Relaxed point defects in CaSnSSe (R3m)

Each is one defect in a periodic cell, named by the atoms that it adds and removes. Nearby atoms may have rearranged, and its site needn't be the most stable one. Unless it was free, the lattice is the bulk crystal's, which may come from another functional.

One interstitial H atom (Ca12HS12Se12Sn12, charge +1), loosely relaxed in r2SCAN+rVV10:
49
Lattice="-8.2692 2.3871 -6.8486 -2.0673 -8.3549 -6.8486 -10.3365 1.1936 6.8486" pbc="T T T"
Sn -10.326 -3.437 -10.187
H -10.305 -6.158 -9.412
S -6.178 -6.003 -8.394
S -12.397 -2.355 -8.371
S -8.281 -2.381 -8.392
S -10.343 -5.967 -8.071
Ca -16.559 -4.777 -6.849
Ca -4.141 -4.801 -6.826
Ca -12.522 -4.74 -6.802
Ca -8.161 -4.744 -6.801
Ca -14.495 -1.22 -6.837
Ca -10.314 -1.216 -6.82
Ca -6.21 -1.223 -6.833
Ca -8.27 2.362 -6.807
Se -8.269 -7.174 -5.076
Se -4.147 -7.186 -5.072
Se -18.599 -3.603 -5.071
Se -14.512 -3.586 -5.061
Se -10.332 -3.629 -5.099
Se -12.396 -0.016 -5.063
Se -8.262 -0.027 -5.071
Se -6.168 -3.587 -5.044
Sn -10.53 1.087 -3.391
Sn -6.005 1.086 -3.399
Sn -10.31 -5.973 -3.327
Sn -6.218 -5.994 -3.311
Sn -16.549 -2.414 -3.294
Sn -8.287 -2.407 -3.294
Sn -14.406 -5.985 -3.228
Sn -12.425 -2.45 -3.226
Sn -4.141 -2.425 -3.181
Sn -14.528 1.174 -3.221
S -12.426 -4.795 -1.522
S -8.277 -4.788 -1.542
S -14.454 -1.209 -1.512
S -10.37 -1.234 -1.53
S -6.175 -1.228 -1.529
S -2.056 -1.202 -1.506
S -16.548 2.349 -1.523
S -12.444 2.34 -1.537
Ca -10.336 -3.624 0.009
Ca -12.392 -0.026 0.021
Ca -4.132 -0.005 0.017
Ca -8.272 -0.124 0.055
Se -12.399 -2.44 1.791
Se -8.28 -2.445 1.786
Se -14.479 1.184 1.768
Se -10.327 1.18 1.755
Sn -10.308 -1.172 3.603

One interstitial H atom (Ca12HS12Se12Sn12, charge -3), loosely relaxed in r2SCAN+rVV10:
49
Lattice="-8.2692 2.3871 -6.8486 -2.0673 -8.3549 -6.8486 -10.3365 1.1936 6.8486" pbc="T T T"
Sn -10.313 -3.569 -10.095
S -12.423 -2.641 -8.408
S -8.419 -2.431 -8.361
S -10.407 -5.976 -8.315
S -6.182 -5.841 -8.206
Ca -16.486 -4.697 -6.938
Ca -6.28 -1.235 -6.942
Ca -10.465 -1.145 -6.891
Ca -12.472 -4.863 -6.792
Ca -8.342 -4.782 -6.807
Ca -4.072 -4.734 -6.754
Ca -20.512 -4.714 -6.735
Se -10.464 -3.594 -5.151
Se -8.288 -7.229 -5.132
Se -4.126 -7.193 -5.141
Se -6.277 -3.576 -5.108
Se -18.473 -3.542 -5.085
Se -14.5 -3.512 -5.113
Se -8.278 -0.045 -5.132
Se -12.39 0.002 -4.955
Sn -16.485 -2.411 -3.409
Sn -8.322 -2.39 -3.399
Sn -6.141 -5.885 -3.331
Sn -12.455 -2.463 -3.251
Sn -14.426 1.228 -3.294
Sn -10.451 -5.957 -3.244
Sn -5.798 0.883 -3.198
Sn -10.225 1.203 -3.23
Sn -4.133 -1.896 -2.767
S -8.199 -4.733 -1.583
S -6.617 -1.211 -1.605
S -12.374 2.351 -1.584
S -16.512 2.471 -1.573
S -12.302 -4.744 -1.456
S -14.447 -1.234 -1.532
S -10.38 -1.17 -1.535
S -1.614 -1.19 -1.506
H -4.133 -2.176 -0.854
Ca -6.066 -3.537 -0.078
Ca -10.25 -3.555 0.022
Ca -4.137 -0.064 -0.003
Ca -12.415 -0.036 0.003
Ca -8.373 0.033 0.059
Se -14.546 1.247 1.36
Se -8.137 -2.414 1.696
Se -12.297 -2.403 1.781
Se -10.396 1.139 1.831
Sn -10.301 -1.2 3.508
Sn -12.943 2.043 3.776

One interstitial H atom (Ca12HS12Se12Sn12, charge -2, atomic moments summing to 0.5 μB), relaxed in r2SCAN+rVV10:
49
Lattice="-8.2692 2.3871 -6.8486 -2.0673 -8.3549 -6.8486 -10.3365 1.1936 6.8486" pbc="T T T"
Sn -10.387 -3.499 -10.139
S -10.409 -6.058 -8.383
S -6.205 -6.019 -8.417
S -8.283 -2.361 -8.391
S -12.272 -2.55 -8.277
Ca -8.355 -4.833 -6.954
Ca -20.629 -4.75 -6.821
Ca -16.53 -4.806 -6.823
Ca -12.41 -4.84 -6.786
Ca -10.322 -1.185 -6.846
Se -6.251 -3.714 -5.426
Se -4.075 -7.099 -5.056
Se -18.562 -3.599 -5.059
Se -14.469 -3.557 -5.104
Se -10.322 -3.612 -5.106
Se -12.406 -0.037 -5.105
Se -8.259 0.021 -5.136
Se -8.266 -7.114 -5.032
Sn -16.507 -2.393 -3.354
Sn -7.841 -2.328 -3.413
Sn -12.301 -2.378 -3.332
Sn -6.175 1.141 -3.287
Sn -14.457 1.222 -3.285
Sn -14.501 -6.052 -3.249
Sn -10.279 -5.927 -3.25
Sn -6.195 -5.729 -3.204
Sn -4.765 -2.334 -3.23
Sn -10.334 1.165 -3.204
H -6.199 -3.591 -2.54
S -14.44 -1.172 -1.56
S -8.394 -4.892 -1.479
S -12.369 -4.78 -1.528
S -10.368 -1.145 -1.511
S -2.003 -1.127 -1.482
S -16.516 2.385 -1.533
S -12.401 2.371 -1.543
S -6.16 -0.988 -1.199
Ca -14.42 -3.599 -0.071
Ca -6.203 -3.596 -0.102
Ca -10.343 -3.568 0.016
Ca -16.523 0.006 -0.042
Ca -12.424 -0.019 0.024
Ca -8.322 0.003 0.103
Ca -4.041 0.058 0.12
Se -14.458 1.23 1.733
Se -12.402 -2.417 1.76
Se -8.26 -2.433 1.758
Se -10.393 1.152 1.789
Sn -10.449 -1.216 3.579

One interstitial H atom (Ca12HS12Se12Sn12, atomic moments summing to 0.5 μB), loosely relaxed in r2SCAN+rVV10:
49
Lattice="-8.2692 2.3871 -6.8486 -2.0673 -8.3549 -6.8486 -10.3365 1.1936 6.8486" pbc="T T T"
Sn -10.326 -3.538 -10.144
H -10.366 -6.453 -9.221
S -6.189 -5.953 -8.356
S -12.438 -2.393 -8.387
S -8.279 -2.415 -8.383
S -10.337 -5.803 -7.902
Ca -10.369 -1.243 -6.889
Ca -16.55 -4.788 -6.842
Ca -4.116 -4.804 -6.834
Ca -14.494 -1.192 -6.831
Ca -12.526 -4.734 -6.741
Ca -8.148 -4.734 -6.731
Se -8.258 -0.092 -5.242
Se -4.12 -7.209 -5.103
Se -18.62 -3.613 -5.092
Se -12.392 -0.016 -5.123
Se -8.242 -7.199 -5.039
Se -14.528 -3.56 -5.044
Se -10.342 -3.583 -5.05
Se -6.129 -3.569 -5.041
Sn -10.164 1.128 -3.5
Sn -6.359 1.125 -3.465
Sn -10.355 -5.99 -3.306
Sn -12.374 -2.39 -3.267
Sn -14.42 1.19 -3.278
Sn -14.524 -5.986 -3.249
Sn -6.183 -6.041 -3.238
Sn -8.287 -2.45 -3.221
Sn -16.547 -2.431 -3.231
Sn -4.169 -2.376 -3.247
S -12.394 -4.773 -1.543
S -8.27 -4.777 -1.545
S -14.448 -1.24 -1.518
S -10.312 -1.238 -1.513
S -6.237 -1.208 -1.536
S -2.074 -1.19 -1.52
S -16.523 2.373 -1.548
S -12.427 2.395 -1.515
Ca -10.335 -3.607 0.024
Ca -16.498 -0.044 -0.048
Ca -12.387 -0.017 -0.009
Ca -4.159 -0.003 -0.017
Ca -8.276 -0.029 0.07
Se -14.475 1.17 1.744
Se -12.398 -2.449 1.815
Se -8.278 -2.407 1.785
Se -10.377 1.159 1.805
Sn -10.314 -1.2 3.58
Ca -10.327 1.188 6.808

One interstitial H atom (Ca23HS23Se23Sn23, charge -1), relaxed in r2SCAN+rVV10:
93
Lattice="0 2.3871 13.6971 12.4038 -2.3871 6.8486 10.3365 10.742 0" pbc="T T T"
Ca 0.021 0.021 0.013
Se 2.079 1.175 1.802
Se 8.228 4.774 1.762
Se 10.366 8.371 1.783
Sn 12.347 9.574 3.502
Sn 8.236 2.323 3.563
Sn 4.204 2.401 3.591
Sn 10.332 5.921 3.598
Sn 6.235 5.975 3.565
Sn 16.159 9.368 3.714
H 14.599 8.267 4.38
S 8.326 0.037 5.344
S 6.207 3.609 5.335
S 10.341 3.587 5.332
S 14.467 3.577 5.332
S 12.262 7.047 5.344
S 8.25 7.18 5.33
S 10.385 10.735 5.296
S 4.164 0.203 5.362
S 16.801 7.054 5.398
Ca 14.477 8.359 6.701
Ca 2.059 1.245 6.873
Ca 6.25 1.233 6.882
Ca 10.363 1.206 6.87
Ca 14.481 1.213 6.877
Ca 12.399 4.738 6.892
Ca 16.561 4.746 6.882
Ca 4.131 4.811 6.874
Ca 8.269 4.795 6.868
Ca 10.325 8.351 6.87
Ca 18.687 8.386 6.889
Se 10.384 -1.176 8.642
Se 4.148 2.408 8.622
Se 8.291 2.419 8.64
Se 16.53 2.417 8.629
Se 6.193 5.984 8.616
Se 10.338 5.96 8.633
Se 14.474 6.016 8.578
Se 18.639 5.976 8.641
Se 8.306 9.532 8.593
Se 12.455 9.544 8.553
Se 16.521 9.546 8.568
Se 12.417 2.377 8.652
Sn 14.474 10.745 10.31
Sn 12.417 0.018 10.417
Sn 6.199 3.618 10.408
Sn 8.261 7.193 10.435
Sn 12.43 7.17 10.371
Sn 16.517 7.169 10.396
Sn 20.659 7.16 10.433
Sn 10.304 10.793 10.415
Sn 8.275 0.041 10.453
Sn 2.025 3.617 10.454
Sn 10.332 3.621 10.457
Sn 14.49 3.579 10.458
S 6.249 1.216 12.142
S 14.485 8.341 12.133
S 12.383 11.977 12.138
S 10.314 1.2 12.181
S 14.458 1.273 12.187
S 4.119 4.8 12.163
S 8.28 4.778 12.183
S 12.398 4.809 12.193
S 16.524 4.81 12.181
S 6.217 8.337 12.172
S 10.303 8.361 12.167
S 18.631 8.364 12.156
Ca 4.145 2.417 13.65
Ca 12.379 9.544 13.638
Ca 12.384 2.42 13.73
Ca 6.186 5.962 13.721
Ca 10.329 5.994 13.736
Ca 14.466 6.01 13.74
Ca 18.591 5.992 13.727
Ca 8.267 9.549 13.716
Ca 20.677 9.547 13.72
Ca 16.559 9.554 13.673
Ca 8.248 2.389 13.754
Se 14.435 10.757 15.255
Se 12.391 0.016 15.46
Se 6.161 3.594 15.48
Se 10.309 3.59 15.484
Se 14.458 3.619 15.473
Se 12.391 7.21 15.491
Se 16.544 7.207 15.477
Se 18.609 10.722 15.472
Sn 10.227 1.212 17.252
Sn 12.443 4.835 17.297
Sn 16.505 4.857 17.259
Sn 18.59 8.372 17.258
Sn 14.41 8.681 17.357
S 12.447 2.413 19.03
S 20.742 9.548 19.019
